Relaxed structures: amorphous SiO2/HfO2 with an oxide layer of 75% Gd and 25% Y

Each slab has the added oxide between SiO2 below and HfO2 above. Learned potentials melted, quenched and relaxed it. DFT then relaxed only its middle, for up to 12 steps.

A slab (Gd6Hf24O108Si24Y2), relaxed in r2SCAN:
164
Lattice="10.5 0 0 0 10.5 0 0 0 29" pbc="T T F"
O 4.651 5.591 5.226
O 7.371 4.934 5.254
O 6.246 7.569 5.441
O 1.428 1.684 5.501
O 9.384 2.866 5.496
O 2.756 3.813 5.462
Si 6.162 5.963 5.743
O 9.777 0.232 5.766
O 4.251 1.66 5.928
Si 3.29 5.213 6.045
Si 10.389 1.69 6.07
O 6.855 2.518 6.106
Si 8.045 3.649 6.082
O 2.093 6.323 6.057
O 6.211 10.37 6.067
Si 2.782 2.344 6.15
O 8.3 8.687 6.214
O 0.492 8.458 6.404
Si 6.706 8.83 6.387
Si 5.757 1.38 6.541
Si 9.676 9.382 6.649
Si 1.117 7.121 7.096
O 6.214 5.723 7.349
O 8.59 4.231 7.522
O 3.717 4.89 7.575
O 10.267 6.33 7.582
O 10.495 1.789 7.701
O 2.528 2.356 7.769
O 6.161 8.542 7.884
O 5.701 1.542 8.154
O 9.468 9.701 8.22
Si 9.78 4.975 8.348
O 0.676 4.146 8.386
Si 5.046 5.304 8.38
O 2.06 7.514 8.367
Si 1.121 2.605 8.543
O 5.691 4.063 9.166
O 4.738 6.661 9.217
Si 5.868 7.833 9.317
Si 5.709 2.475 9.511
Si 9.776 9.634 9.8
O 9.322 5.162 9.861
Si 1.691 7.847 9.925
O 0.797 9.156 9.876
O 2.952 0.248 10.023
O 1.174 2.33 10.119
O 7.048 7.084 10.135
O 5.295 9.097 10.201
O 4.298 2.434 10.375
O 6.815 1.946 10.515
O 9.629 0.498 10.649
O 0.915 6.629 10.608
O 8.873 8.63 10.666
Si 3.859 9.578 10.731
O 2.969 8.242 10.88
Si 3.355 1.416 11.126
Si 10.24 5.652 11.108
Si 7.992 7.506 11.415
Si 0.977 2.844 11.661
O 0.556 4.398 11.745
O 4.238 0.187 11.972
O 9.095 6.4 11.991
O 2.438 2.248 12.194
Si 9.925 0.487 12.276
Gd 6.533 1.064 12.478
O 10.398 2.036 12.504
O 7.078 7.974 12.642
O 0.495 9.883 12.742
O 8.53 0.368 13.1
O 5.838 2.742 13.685
O 1.679 6.485 13.821
O 4.489 5.924 14.144
Gd 5.857 7.952 14.417
O 6.178 10.313 14.446
O 1.075 3.782 14.5
Si 3.119 6.581 14.675
Gd 1.307 9.362 14.665
Hf 5.494 4.172 14.939
Si 1.101 5.322 14.912
O 2.893 0.456 15.139
O 6.972 5.736 15.142
O 3.422 8.123 15.065
O 0.147 0.782 15.155
Hf 1.663 2.03 15.319
Gd 8.569 10.307 15.359
O 3.742 3.123 15.508
O 10.181 5.729 15.51
Y 4.94 1.135 15.595
O 2.498 5.594 15.833
O 9.992 8.62 15.807
O 7.343 8.387 15.903
Hf 8.506 6.638 16.056
O 6.222 2.891 16.328
O 1.463 2.417 17.215
O 5.257 10.43 17.531
O 8.401 5.181 17.584
O 5.251 7.691 17.598
Gd 3.228 3.931 17.685
O 5.247 4.946 17.661
O 1.45 7.693 17.66
O 1.407 10.249 17.682
O 8.518 10.24 17.666
O 8.503 2.461 17.762
O 8.603 7.659 17.845
Gd 3.323 8.862 17.756
Hf 6.917 3.712 18.036
Y 10.263 3.72 17.962
O 1.428 5.042 17.975
Hf 10.371 8.862 18.037
Hf 6.832 8.828 18.057
O 3.448 2.055 18.895
Hf 1.61 1.029 19.174
Hf 8.607 1.061 19.239
Hf 5.019 0.893 19.349
O 6.552 2.184 19.286
Hf 5.077 6.29 19.252
Hf 1.605 6.408 19.331
O 10.42 2.089 19.421
Hf 8.594 6.305 19.41
O 3.385 7.41 19.382
O 6.813 7.45 19.561
O 10.325 7.469 19.573
O 6.805 10.133 19.703
O 10.234 10.133 19.695
O 3.31 10.164 19.72
O 6.875 4.906 19.753
O 10.102 4.915 19.797
O 3.404 4.951 19.752
O 1.554 0.811 21.403
O 5.048 0.81 21.397
O 8.557 0.813 21.395
O 1.554 6.06 21.399
O 5.051 6.061 21.399
O 8.555 6.064 21.397
O 1.552 3.538 21.593
O 5.049 3.539 21.588
O 8.551 3.541 21.59
O 1.554 8.787 21.591
O 5.05 8.789 21.595
O 8.554 8.793 21.591
Hf 3.3 4.659 21.884
Hf 6.801 4.658 21.882
Hf 10.301 4.658 21.883
Hf 3.301 9.907 21.888
Hf 6.802 9.906 21.882
Hf 10.305 9.909 21.884
Hf 1.551 2.074 22.985
Hf 5.05 2.072 22.978
Hf 8.551 2.071 22.977
Hf 1.552 7.322 22.982
Hf 5.051 7.322 22.983
Hf 8.553 7.325 22.979
O 6.803 0.783 23.348
O 3.303 0.784 23.357
O 10.302 0.783 23.354
O 3.301 3.225 23.41
O 6.799 3.222 23.404
O 10.299 3.224 23.408
O 3.301 6.033 23.354
O 6.803 6.033 23.351
O 10.302 6.035 23.351
O 3.3 8.474 23.415
O 6.802 8.474 23.408
O 10.302 8.476 23.409

A slab (Gd6Hf24O108Si24Y2), relaxed in r2SCAN:
164
Lattice="10.5 0 0 0 10.5 0 0 0 29" pbc="T T F"
O 0.847 8.879 5.013
O 0.932 1.259 5.229
O 0.265 6.257 5.34
O 2.784 7.264 5.355
Si 1.23 7.497 5.783
O 1.045 3.868 5.934
Si 0.783 10.255 5.864
O 8.918 4.305 6.002
O 5.348 8.243 5.965
O 4.71 5.647 6.093
Si 10.377 4.962 6.247
Si 4.135 7.156 6.212
Si 1.398 2.364 6.357
O 9.794 10.191 6.46
O 8.168 1.87 6.583
O 4.761 0.127 6.749
O 2.973 2.084 6.659
O 6.418 3.913 6.78
O 2.071 10.156 6.882
Si 7.937 3.423 6.957
Si 5.804 9.42 7.033
O 7.31 9.97 6.965
Si 8.584 0.428 7.207
Si 3.33 0.616 7.289
Si 5.347 4.935 7.409
O 1.03 7.616 7.412
O 0.608 2.029 7.739
O 10.328 5.417 7.809
O 3.703 7.353 7.771
O 4.253 4.157 8.318
O 5.888 6.121 8.431
O 8.192 3.64 8.53
O 5.713 8.797 8.537
Si 0.256 6.779 8.578
O 9.165 0.664 8.729
Si 4.938 7.411 8.827
O 3.46 0.611 8.896
Si 10.484 1.543 9.181
O 9.418 7.084 9.458
O 1.47 6.931 9.659
Si 3.874 3.809 9.843
O 10.057 2.909 10.125
Si 8.487 3.435 10.084
O 2.322 4.059 10.086
O 5.802 0.372 10.22
O 0.842 0.72 10.216
Si 4.214 0.782 10.316
O 4.296 2.388 10.449
O 4.491 7.524 10.409
O 7.621 2.272 10.772
O 4.876 4.72 10.771
O 8.378 4.916 10.797
Si 9.106 6.369 10.9
Si 1.358 6.988 11.248
Si 6.944 0.847 11.268
O 8.041 10.132 11.445
O 3.4 0.108 11.506
O 0.098 5.931 11.523
O 8.518 7.534 11.82
Y 1.306 3.86 11.874
O 2.688 6.284 11.918
Si 4.112 7.188 11.939
Y 1.372 0.019 12.112
O 1.226 8.308 12.089
Si 4.967 4.561 12.372
Si 8.466 9.024 12.56
O 6.276 1.087 12.69
O 5.191 6.191 12.693
O 3.584 3.898 12.949
O 6.387 4.023 12.944
O 1.484 2.075 13.106
O 3.897 8.203 13.178
O 9.779 9.561 13.377
O 7.436 8.716 13.793
O 1.027 4.977 13.919
O 8.751 5.102 13.893
Si 7.337 4.333 14.218
Gd 2.178 7.045 14.383
Hf 2.76 2.655 14.562
Gd 6.169 1.203 14.728
Si 10.153 5.354 14.747
Gd 5.697 7.602 14.664
O 7.684 2.921 14.91
O 4.684 2.842 15.04
O 10.354 6.943 15.079
O 6.498 5.236 15.329
O 3.958 6.141 15.28
O 2.708 0.881 15.47
Gd 9.127 8.9 15.504
O 5.126 9.655 15.483
O 7.818 0.286 16.063
O 10.105 4.396 16.062
O 2.541 3.848 16.196
Hf 4.707 4.519 16.244
O 2.267 8.356 16.282
O 7.248 8.042 16.498
Hf 3.514 10.032 16.649
Gd 8.216 3.301 17.036
Hf 6.548 9.867 17.277
O 5.947 3.258 17.424
O 5.043 0.805 17.514
Hf 1.115 4.074 17.607
O 10.164 8.841 17.782
O 10.321 2.534 17.884
O 4.837 5.62 17.928
O 5.011 8.63 17.905
O 0.613 5.97 18.063
Hf 1.435 7.929 18.131
O 8.298 5.132 18.302
Gd 6.686 6.817 18.348
O 2.607 9.679 18.521
O 7.611 9.746 18.897
O 2.562 4.202 18.955
Hf 5.697 2.143 19.105
O 7.715 2.13 19.067
O 2.872 7.242 19.407
Hf 9.629 5.815 19.601
Hf 9.271 9.045 19.627
Hf 9.583 2.093 19.686
Hf 3.883 5.455 19.663
Hf 4.159 8.974 19.672
O 8.267 7.283 19.781
O 5.2 0.312 20.084
O 10.314 0.318 20.094
O 5.259 3.852 20.096
O 10.382 3.926 20.105
O 0.249 7.548 20.076
O 5.318 7.285 20.153
O 4.083 2.122 21.76
O 9.33 2.12 21.756
O 4.078 5.614 21.762
O 9.327 5.614 21.764
O 4.081 9.113 21.763
O 9.33 9.111 21.762
O 1.356 2.116 21.957
O 6.607 2.115 21.952
O 1.353 5.615 21.965
O 6.605 5.614 21.959
O 1.356 9.113 21.96
O 6.606 9.114 21.957
Hf 0.244 0.365 22.243
Hf 5.494 0.365 22.246
Hf 0.241 3.865 22.249
Hf 5.49 3.864 22.245
Hf 5.491 7.362 22.246
Hf 0.241 7.364 22.252
Hf 2.828 2.115 23.344
Hf 8.078 2.115 23.34
Hf 2.827 5.613 23.349
Hf 8.076 5.613 23.347
Hf 2.827 9.113 23.347
Hf 8.076 9.113 23.345
O 4.121 0.367 23.715
O 9.37 0.367 23.71
O 4.119 3.864 23.718
O 9.369 3.863 23.721
O 4.118 7.364 23.717
O 9.368 7.364 23.722
O 1.681 0.366 23.77
O 6.93 0.366 23.77
O 1.678 3.863 23.776
O 6.928 3.863 23.77
O 1.678 7.367 23.78
O 6.928 7.365 23.773
